Relaxed crystal structures

TlAgV2O6 (C2/c), relaxed in PBE:
{"group": "C2/c", "cell": {"a": 11.007, "b": 10.532, "c": 5.933, "beta": 105.27}, "sites": [["Tl", "4e", 0, 0.2145, 0.25], ["Ag", "4e", 0, 0.605, 0.25], ["V", "8f", 0.2155, 0.0808, 0.7846], ["O", "8f", 0.1261, 0.4181, 0.1402], ["O", "8f", 0.1614, 0.0095, 0.018], ["O", "8f", 0.1588, 0.226, 0.7298]]}

LiBaVO4 (P63), relaxed in PBE:
{"group": "P6_3", "cell": {"a": 5.348, "c": 8.948}, "sites": [["Ba", "2a", 0, 0, 0.99], ["V", "2b", "1/3", "2/3", 0.2787], ["Li", "2b", "1/3", "2/3", 0.6812], ["O", "2b", "1/3", "2/3", 0.4699], ["O", "6c", 0.3155, 0.3502, 0.2222]]}

Rb2LiVO4 (Cmc21), relaxed in PBE:
{"group": "Cmc2_1", "cell": {"a": 5.944, "b": 11.943, "c": 7.977}, "sites": [["Rb", "4a", 0, 0.1048, 0.558], ["Rb", "4a", 0, 0.4347, 0.6945], ["Li", "4a", 0, 0.2991, 0.278], ["V", "4a", 0, 0.1925, -0.0035], ["O", "8b", 0.2372, 0.1495, 0.8901], ["O", "4a", 0, 0.3359, 0.0303], ["O", "4a", 0, 0.1358, 0.1956]]}

Cs2NaVO4 (Cmc21), relaxed in PBE:
{"group": "Cmc2_1", "cell": {"a": 6.281, "b": 13.393, "c": 8.316}, "sites": [["Cs", "4a", 0, 0.0936, 0.555], ["Cs", "4a", 0, 0.4271, 0.703], ["Na", "4a", 0, 0.2987, 0.2776], ["V", "4a", 0, 0.1724, -0.0104], ["O", "8b", 0.2228, 0.1253, 0.8939], ["O", "4a", 0, 0.3018, -0.0048], ["O", "4a", 0, 0.1317, 0.1873]]}

Na2LiVO4 (Pc), relaxed in PBE:
{"group": "Pn", "cell": {"a": 7.023, "b": 5.761, "c": 5.377, "beta": 90.16}, "sites": [["V", "2a", 0, 0.8177, 0], ["Li", "2a", 0.2473, 0.3171, 0.9956], ["Na", "2a", 0.7543, 0.3325, 0.9853], ["Na", "2a", 0.4976, 0.8341, 0.9838], ["O", "2a", 0.1997, 0.6587, 0.9166], ["O", "2a", 0.7991, 0.7075, 0.8579], ["O", "2a", 0.026, 0.1078, 0.921], ["O", "2a", 0.973, 0.7958, 0.3172]]}

KNa2VO4 (Pmn21), relaxed in PBE:
{"group": "Pmn2_1", "cell": {"a": 7.881, "b": 5.901, "c": 5.712}, "sites": [["Na", "4b", 0.2462, 0.317, 0.99], ["K", "2a", 0.5, 0.8138, 0.9745], ["V", "2a", 0, 0.8054, 0.0032], ["O", "4b", 0.1803, 0.686, 0.8835], ["O", "2a", 0, 0.0964, 0.956], ["O", "2a", 0.5, 0.242, 0.8018]]}

NaLi2VO4 (Pmn21), relaxed in PBE:
{"group": "Pmn2_1", "cell": {"a": 6.964, "b": 5.402, "c": 5.138}, "sites": [["Li", "4b", 0.2482, 0.3275, 0.99], ["Na", "2a", 0.5, 0.8098, 0.9752], ["V", "2a", 0, 0.8105, -0.0021], ["O", "4b", 0.2016, 0.6708, 0.8705], ["O", "2a", 0, 0.126, 0.9327], ["O", "2a", 0.5, 0.2272, 0.8312]]}
